Relaxed structures: P-4m2 InGaP2(100) [zincblende (110)] on Cm AlGa3N4(010) [wurtzite (11-20)]

5 cells of InGaP2(100) on 2 of AlGa3N4(010), with [001] along [001]; the film is strained by +3.1% and −4.1% in the plane and +1.2% along its normal. The learned potential PET-MAD placed the film on the substrate, for up to three pairs of terminations. DFT then relaxed up to 6 Å on each side of the interface, with the rest of the substrate held and the rest of the film rigid, and the same atoms of each slab alone.

The strained slab of P-4m2 InGaP2(100) [zincblende (110)] alone (30 Ga, 30 In and 60 P atoms), relaxed in r2SCAN+rVV10:
120
Lattice="5.4754 0 0 0.0019 20.5485 0 0 0 35.84" pbc="T T F"
P 1.012 3.99 6.599
P 1.013 8.101 6.599
P 1.012 12.212 6.598
P 1.012 16.321 6.598
P 1.01 20.43 6.597
Ga 2.004 1.935 7.302
Ga 2.004 6.046 7.303
Ga 2.005 10.157 7.302
Ga 2.005 14.266 7.302
Ga 2.005 18.376 7.302
In 5.132 3.991 8.775
In 5.132 8.101 8.776
In 5.132 12.211 8.775
In 5.133 16.321 8.775
In 5.133 20.43 8.774
P 3.656 1.936 8.958
P 3.657 6.046 8.958
P 3.658 10.156 8.958
P 3.657 14.266 8.958
P 3.658 18.375 8.958
P 1.114 3.991 10.879
P 1.115 8.101 10.879
P 1.115 12.211 10.879
P 1.115 16.32 10.879
P 1.115 20.43 10.879
Ga 2.361 1.936 10.954
Ga 2.361 6.046 10.954
Ga 2.362 10.156 10.954
Ga 2.362 14.266 10.954
Ga 2.362 18.375 10.954
P 3.647 1.938 12.934
In 5.116 3.99 12.935
P 3.648 6.048 12.934
In 5.116 8.1 12.935
P 3.648 10.157 12.934
In 5.117 12.21 12.935
P 3.648 14.267 12.934
In 5.117 16.319 12.935
P 3.649 18.377 12.934
In 5.117 20.429 12.935
Ga 2.384 1.928 14.95
P 1.146 3.981 14.952
Ga 2.384 6.037 14.95
P 1.146 8.09 14.952
Ga 2.385 10.147 14.95
P 1.147 12.2 14.952
Ga 2.385 14.257 14.95
P 1.147 16.31 14.952
Ga 2.385 18.366 14.95
P 1.148 20.419 14.952
P 3.647 1.938 16.967
In 5.116 3.99 16.969
P 3.648 6.048 16.967
In 5.116 8.1 16.969
P 3.648 10.157 16.967
In 5.117 12.21 16.969
P 3.648 14.267 16.967
In 5.117 16.319 16.969
P 3.649 18.377 16.967
In 5.117 20.429 16.969
Ga 2.384 1.928 18.983
P 1.146 3.981 18.985
Ga 2.384 6.037 18.983
P 1.146 8.09 18.985
Ga 2.385 10.147 18.983
P 1.147 12.2 18.985
Ga 2.385 14.257 18.983
P 1.147 16.31 18.985
Ga 2.385 18.366 18.983
P 1.148 20.419 18.985
P 3.647 1.938 21
In 5.116 3.99 21.002
P 3.648 6.048 21
In 5.116 8.1 21.002
P 3.648 10.157 21
In 5.117 12.21 21.002
P 3.648 14.267 21
In 5.117 16.319 21.002
P 3.649 18.377 21
In 5.117 20.429 21.002
Ga 2.384 1.928 23.017
P 1.146 3.981 23.018
Ga 2.384 6.037 23.017
P 1.146 8.09 23.018
Ga 2.385 10.147 23.017
P 1.147 12.2 23.018
Ga 2.385 14.257 23.017
P 1.147 16.31 23.018
Ga 2.385 18.366 23.017
P 1.148 20.419 23.018
P 3.625 1.93 25.039
In 5.105 3.985 25.012
P 3.625 6.039 25.039
In 5.106 8.094 25.012
P 3.626 10.149 25.039
In 5.106 12.204 25.012
P 3.626 14.259 25.039
In 5.107 16.314 25.012
P 3.626 18.368 25.039
In 5.107 20.423 25.012
Ga 2.379 1.93 27.088
P 1.133 3.984 27.063
Ga 2.38 6.04 27.088
P 1.133 8.094 27.063
Ga 2.38 10.149 27.088
P 1.134 12.203 27.063
Ga 2.381 14.259 27.088
P 1.134 16.313 27.063
Ga 2.381 18.369 27.088
P 1.135 20.423 27.063
In 4.726 3.986 28.699
In 4.726 8.095 28.699
In 4.726 12.205 28.699
In 4.727 16.315 28.699
In 4.727 20.424 28.699
P 3.419 1.93 29.232
P 3.419 6.039 29.232
P 3.42 10.149 29.232
P 3.42 14.259 29.232
P 3.421 18.369 29.232

The interface (24 Al, 102 Ga, 30 In, 96 N and 60 P atoms), relaxed in r2SCAN+rVV10:
312
Lattice="5.4754 0 0 0.0019 20.5485 0 0 0 56" pbc="T T F"
N 0.877 0.645 7.127
N 0.878 10.92 7.127
N 2.756 3.216 7.235
N 0.904 5.853 7.17
N 2.712 8.364 7.183
N 2.757 13.491 7.235
N 0.905 16.127 7.17
N 2.713 18.639 7.183
Ga 1.083 2.449 7.392
Ga 2.538 5.029 7.377
Al 1.093 7.612 7.411
Ga 2.558 10.172 7.38
Ga 1.083 12.723 7.392
Ga 2.539 15.303 7.377
Al 1.094 17.886 7.411
Ga 2.558 20.446 7.38
Ga 5.45 0.002 8.696
N 3.646 0.691 8.736
Al 3.665 2.589 8.728
N 5.436 3.203 8.746
Ga 5.462 5.155 8.696
N 3.65 5.781 8.738
Ga 3.67 7.72 8.707
Ga 5.451 10.276 8.696
N 3.647 10.965 8.736
Al 3.666 12.863 8.728
N 5.436 13.478 8.746
Ga 5.463 15.429 8.696
N 3.65 16.055 8.738
Ga 3.671 17.995 8.707
N 0.036 8.324 8.761
N 0.037 18.598 8.761
N 0.9 0.633 10.316
N 2.783 3.173 10.335
Ga 2.731 5.136 10.347
N 0.909 5.814 10.321
N 2.714 8.336 10.329
N 0.901 10.908 10.316
N 2.785 13.447 10.335
Ga 2.732 15.41 10.347
N 0.91 16.088 10.321
N 2.715 18.61 10.329
Ga 2.737 0.014 10.353
Ga 0.919 2.582 10.354
Al 0.922 7.716 10.353
Ga 2.739 10.288 10.353
Ga 0.92 12.856 10.354
Al 0.923 17.991 10.353
Ga 0 -0.001 11.91
N 3.658 0.689 11.91
Al 3.653 2.587 11.91
N 5.441 3.205 11.91
Ga 0.01 5.158 11.91
N 3.652 5.774 11.91
Ga 3.652 7.718 11.91
N 0.042 8.312 11.91
Ga 0.001 10.273 11.91
N 3.659 10.964 11.91
Al 3.654 12.861 11.91
N 5.442 13.48 11.91
Ga 0.011 15.432 11.91
N 3.653 16.049 11.91
Ga 3.653 17.992 11.91
N 0.042 18.586 11.91
Ga 2.747 0.021 13.491
N 0.914 0.637 13.491
Ga 0.914 2.581 13.491
N 2.779 3.175 13.491
Ga 2.738 5.136 13.491
N 0.921 5.827 13.491
Al 0.916 7.724 13.491
N 2.704 8.342 13.491
Ga 2.748 10.295 13.491
N 0.915 10.912 13.491
Ga 0.915 12.855 13.491
N 2.78 13.449 13.491
Ga 2.739 15.41 13.491
N 0.922 16.101 13.491
Al 0.917 17.998 13.491
N 2.704 18.617 13.491
Ga 0 -0.001 15.071
N 3.658 0.689 15.071
Al 3.653 2.587 15.071
N 5.441 3.205 15.071
Ga 0.01 5.158 15.071
N 3.652 5.774 15.071
Ga 3.652 7.718 15.071
N 0.042 8.312 15.071
Ga 0.001 10.273 15.071
N 3.659 10.964 15.071
Al 3.654 12.861 15.071
N 5.442 13.48 15.071
Ga 0.011 15.432 15.071
N 3.653 16.049 15.071
Ga 3.653 17.992 15.071
N 0.042 18.586 15.071
Ga 2.747 0.021 16.652
N 0.914 0.637 16.652
Ga 0.914 2.581 16.652
N 2.779 3.175 16.652
Ga 2.738 5.136 16.652
N 0.921 5.827 16.652
Al 0.916 7.724 16.652
N 2.704 8.342 16.652
Ga 2.748 10.295 16.652
N 0.915 10.912 16.652
Ga 0.915 12.855 16.652
N 2.78 13.449 16.652
Ga 2.739 15.41 16.652
N 0.922 16.101 16.652
Al 0.917 17.998 16.652
N 2.704 18.617 16.652
Ga 0 -0.001 18.233
N 3.658 0.689 18.233
Al 3.653 2.587 18.233
N 5.441 3.205 18.233
Ga 0.01 5.158 18.233
N 3.652 5.774 18.233
Ga 3.652 7.718 18.233
N 0.042 8.312 18.233
Ga 0.001 10.273 18.233
N 3.659 10.964 18.233
Al 3.654 12.861 18.233
N 5.442 13.48 18.233
Ga 0.011 15.432 18.233
N 3.653 16.049 18.233
Ga 3.653 17.992 18.233
N 0.042 18.586 18.233
Ga 2.746 0.007 19.799
N 0.922 0.632 19.785
Ga 0.929 2.565 19.822
N 2.792 3.178 19.821
Ga 2.745 5.124 19.792
N 0.941 5.843 19.782
Al 0.917 7.733 19.824
N 2.71 8.362 19.845
Ga 2.743 10.301 19.824
N 0.906 10.92 19.829
Ga 0.923 12.868 19.797
N 2.784 13.449 19.815
Ga 2.734 15.426 19.817
N 0.916 16.087 19.803
Al 0.913 17.997 19.808
N 2.703 18.596 19.815
N 3.671 0.656 21.333
Ga 0.02 5.149 21.311
N 3.675 5.797 21.326
Al 3.693 2.542 21.399
N 0.011 3.206 21.424
Ga 3.64 7.72 21.443
N 0.032 8.345 21.423
Ga 5.448 10.284 21.381
Al 3.67 12.886 21.388
N 5.457 13.476 21.372
Ga 5.465 15.438 21.371
N 3.636 16.041 21.42
Ga 3.643 18.003 21.419
N 0.026 18.572 21.366
Ga 0.007 20.54 21.372
N 3.628 10.975 21.467
N 0.954 0.593 22.903
Ga 2.765 5.083 22.896
N 1.01 5.893 22.866
Ga 0.961 12.925 22.941
N 0.883 16.079 22.931
Ga 1.016 2.503 23.028
N 2.845 3.16 22.981
Al 0.906 7.762 23.017
Ga 2.671 10.315 23.024
N 0.859 10.971 23.015
N 2.817 13.474 22.971
Ga 2.695 15.451 22.993
Al 0.876 17.991 22.96
N 2.673 18.558 23.007
Ga 2.777 20.546 22.971
N 2.691 8.396 23.092
Ga 5.376 5.042 24.104
N 3.75 5.729 24.334
N 3.764 0.702 24.366
Ga 5.27 10.3 24.419
Al 3.835 2.497 24.525
Al 3.771 13.055 24.53
N 0.062 13.531 24.49
N 5.427 18.506 24.48
Ga 5.46 20.485 24.532
N 0.113 3.28 24.597
Ga 3.643 7.546 24.637
N 5.401 8.435 24.562
Ga 0.057 15.526 24.605
N 3.497 15.958 24.726
Ga 3.593 18.079 24.659
N 3.55 11.138 24.768
P 3.153 14.818 26.054
P 2.455 10.954 26.196
In 0.8 17.323 26.279
In 1.474 0.544 26.426
In 1.092 13.284 26.374
In 1.137 4.315 26.539
In 1.001 8.682 26.526
P 2.45 6.75 26.58
P 2.846 2.616 26.694
P 2.708 18.87 26.681
Ga 3.741 10.972 28.375
P 5.07 12.982 28.376
Ga 3.91 15.11 28.389
P 5.247 0.577 28.475
P 5.097 4.775 28.494
Ga 3.78 6.792 28.514
P 4.945 8.933 28.457
P 5.159 17.076 28.539
Ga 3.954 19.107 28.625
Ga 4.012 2.612 28.664
P 2.568 10.948 30.448
P 2.638 14.987 30.441
In 1.155 0.619 30.523
In 1.158 4.754 30.496
P 2.579 6.843 30.538
In 1.086 8.892 30.456
In 1.087 12.995 30.464
In 1.195 17.05 30.525
P 2.613 2.69 30.556
P 2.618 19.123 30.563
P 5.113 0.642 32.52
Ga 3.875 2.699 32.519
P 5.113 4.752 32.52
Ga 3.875 6.809 32.519
P 5.113 8.862 32.52
Ga 3.876 10.918 32.519
P 5.114 12.971 32.52
Ga 3.876 15.028 32.519
P 5.114 17.081 32.52
Ga 3.876 19.138 32.519
In 1.143 0.652 34.537
P 2.611 2.709 34.535
In 1.143 4.761 34.537
P 2.612 6.819 34.535
In 1.144 8.871 34.537
P 2.612 10.929 34.535
In 1.144 12.981 34.537
P 2.613 15.038 34.535
In 1.144 17.091 34.537
P 2.613 19.148 34.535
P 5.113 0.642 36.554
Ga 3.875 2.699 36.552
P 5.113 4.752 36.554
Ga 3.875 6.809 36.552
P 5.113 8.862 36.554
Ga 3.876 10.918 36.552
P 5.114 12.971 36.554
Ga 3.876 15.028 36.552
P 5.114 17.081 36.554
Ga 3.876 19.138 36.552
In 1.143 0.652 38.571
P 2.611 2.709 38.569
In 1.143 4.761 38.571
P 2.612 6.819 38.569
In 1.144 8.871 38.571
P 2.612 10.929 38.569
In 1.144 12.981 38.571
P 2.613 15.038 38.569
In 1.144 17.091 38.571
P 2.613 19.148 38.569
P 5.113 0.642 40.587
Ga 3.875 2.699 40.585
P 5.113 4.752 40.587
Ga 3.875 6.809 40.585
P 5.113 8.862 40.587
Ga 3.876 10.918 40.585
P 5.114 12.971 40.587
Ga 3.876 15.028 40.585
P 5.114 17.081 40.587
Ga 3.876 19.138 40.585
In 1.143 0.652 42.604
P 2.611 2.709 42.602
In 1.143 4.761 42.604
P 2.612 6.819 42.602
In 1.144 8.871 42.604
P 2.612 10.929 42.602
In 1.144 12.981 42.604
P 2.613 15.038 42.602
In 1.144 17.091 42.604
P 2.613 19.148 42.602
Ga 3.895 2.71 44.583
Ga 3.896 6.82 44.583
Ga 3.896 10.93 44.583
Ga 3.896 15.04 44.583
Ga 3.897 19.149 44.583
P 5.144 0.655 44.651
P 5.144 4.765 44.651
P 5.145 8.874 44.651
P 5.145 12.984 44.651
P 5.145 17.094 44.651
P 2.601 2.709 46.579
P 2.602 6.819 46.579
P 2.602 10.929 46.579
P 2.602 15.038 46.579
P 2.603 19.148 46.579
In 1.131 0.654 46.751
In 1.131 4.764 46.751
In 1.132 8.874 46.751
In 1.132 12.983 46.751
In 1.133 17.093 46.751
Ga 4.237 2.71 48.246
Ga 4.238 6.82 48.246
Ga 4.238 10.93 48.246
Ga 4.238 15.04 48.246
Ga 4.239 19.149 48.246
P 5.25 0.654 48.929
P 5.251 4.763 48.929
P 5.251 8.873 48.929
P 5.251 12.983 48.929
P 5.252 17.092 48.929

The strained slab of P-4m2 InGaP2(100) [zincblende (110)] alone (30 Ga, 30 In and 60 P atoms), relaxed in r2SCAN+rVV10:
120
Lattice="5.4754 0 0 0.0019 20.5485 0 0 0 35.84" pbc="T T F"
P 2.854 2.693 6.612
P 2.854 6.803 6.612
P 2.854 10.913 6.612
P 2.855 15.022 6.612
P 2.855 19.132 6.612
In 1.545 0.639 7.139
In 1.545 4.748 7.139
In 1.545 8.858 7.139
In 1.546 12.968 7.139
In 1.546 17.077 7.139
Ga 3.884 2.693 8.742
Ga 3.884 6.803 8.742
Ga 3.885 10.912 8.742
Ga 3.885 15.022 8.742
Ga 3.886 19.131 8.742
P 5.135 0.638 8.775
P 5.135 4.747 8.775
P 5.136 8.857 8.775
P 5.136 12.967 8.775
P 5.137 17.077 8.774
In 1.17 0.637 10.818
P 2.65 2.692 10.799
In 1.17 4.747 10.818
P 2.65 6.802 10.799
In 1.171 8.857 10.818
P 2.651 10.912 10.799
In 1.171 12.967 10.818
P 2.651 15.021 10.799
In 1.171 17.076 10.818
P 2.651 19.131 10.799
P 5.13 0.633 12.822
Ga 3.892 2.69 12.82
P 5.131 4.743 12.822
Ga 3.893 6.799 12.82
P 5.131 8.852 12.822
Ga 3.893 10.909 12.82
P 5.131 12.962 12.822
Ga 3.894 15.019 12.82
P 5.132 17.072 12.822
Ga 3.894 19.128 12.82
In 1.161 0.642 14.838
P 2.629 2.7 14.837
In 1.161 4.752 14.838
P 2.63 6.81 14.837
In 1.161 8.862 14.838
P 2.63 10.919 14.837
In 1.162 12.971 14.838
P 2.63 15.029 14.837
In 1.162 17.081 14.838
P 2.631 19.139 14.837
P 5.13 0.633 16.855
Ga 3.892 2.69 16.853
P 5.131 4.743 16.855
Ga 3.893 6.799 16.853
P 5.131 8.852 16.855
Ga 3.893 10.909 16.853
P 5.131 12.962 16.855
Ga 3.894 15.019 16.853
P 5.132 17.072 16.855
Ga 3.894 19.128 16.853
In 1.161 0.642 18.872
P 2.629 2.7 18.87
In 1.161 4.752 18.872
P 2.63 6.81 18.87
In 1.161 8.862 18.872
P 2.63 10.919 18.87
In 1.162 12.971 18.872
P 2.63 15.029 18.87
In 1.162 17.081 18.872
P 2.631 19.139 18.87
P 5.13 0.633 20.888
Ga 3.892 2.69 20.886
P 5.131 4.743 20.888
Ga 3.893 6.799 20.886
P 5.131 8.852 20.888
Ga 3.893 10.909 20.886
P 5.131 12.962 20.888
Ga 3.894 15.019 20.886
P 5.132 17.072 20.888
Ga 3.894 19.128 20.886
In 1.161 0.642 22.905
P 2.629 2.7 22.903
In 1.161 4.752 22.905
P 2.63 6.81 22.903
In 1.161 8.862 22.905
P 2.63 10.919 22.903
In 1.162 12.971 22.905
P 2.63 15.029 22.903
In 1.162 17.081 22.905
P 2.631 19.139 22.903
Ga 3.913 2.701 24.884
Ga 3.913 6.811 24.884
Ga 3.914 10.92 24.884
Ga 3.914 15.03 24.884
Ga 3.914 19.14 24.884
P 5.161 0.645 24.952
P 5.162 4.755 24.952
P 5.162 8.865 24.952
P 5.163 12.975 24.952
P 5.163 17.084 24.952
P 2.619 2.7 26.881
P 2.619 6.81 26.881
P 2.62 10.919 26.881
P 2.62 15.029 26.881
P 2.62 19.139 26.881
In 1.149 0.645 27.052
In 1.149 4.755 27.052
In 1.149 8.864 27.052
In 1.15 12.974 27.052
In 1.15 17.084 27.052
Ga 4.255 2.701 28.547
Ga 4.255 6.811 28.547
Ga 4.256 10.92 28.547
Ga 4.256 15.03 28.547
Ga 4.256 19.14 28.547
P 5.268 0.644 29.23
P 5.268 4.754 29.23
P 5.269 8.864 29.23
P 5.269 12.973 29.23
P 5.269 17.083 29.23
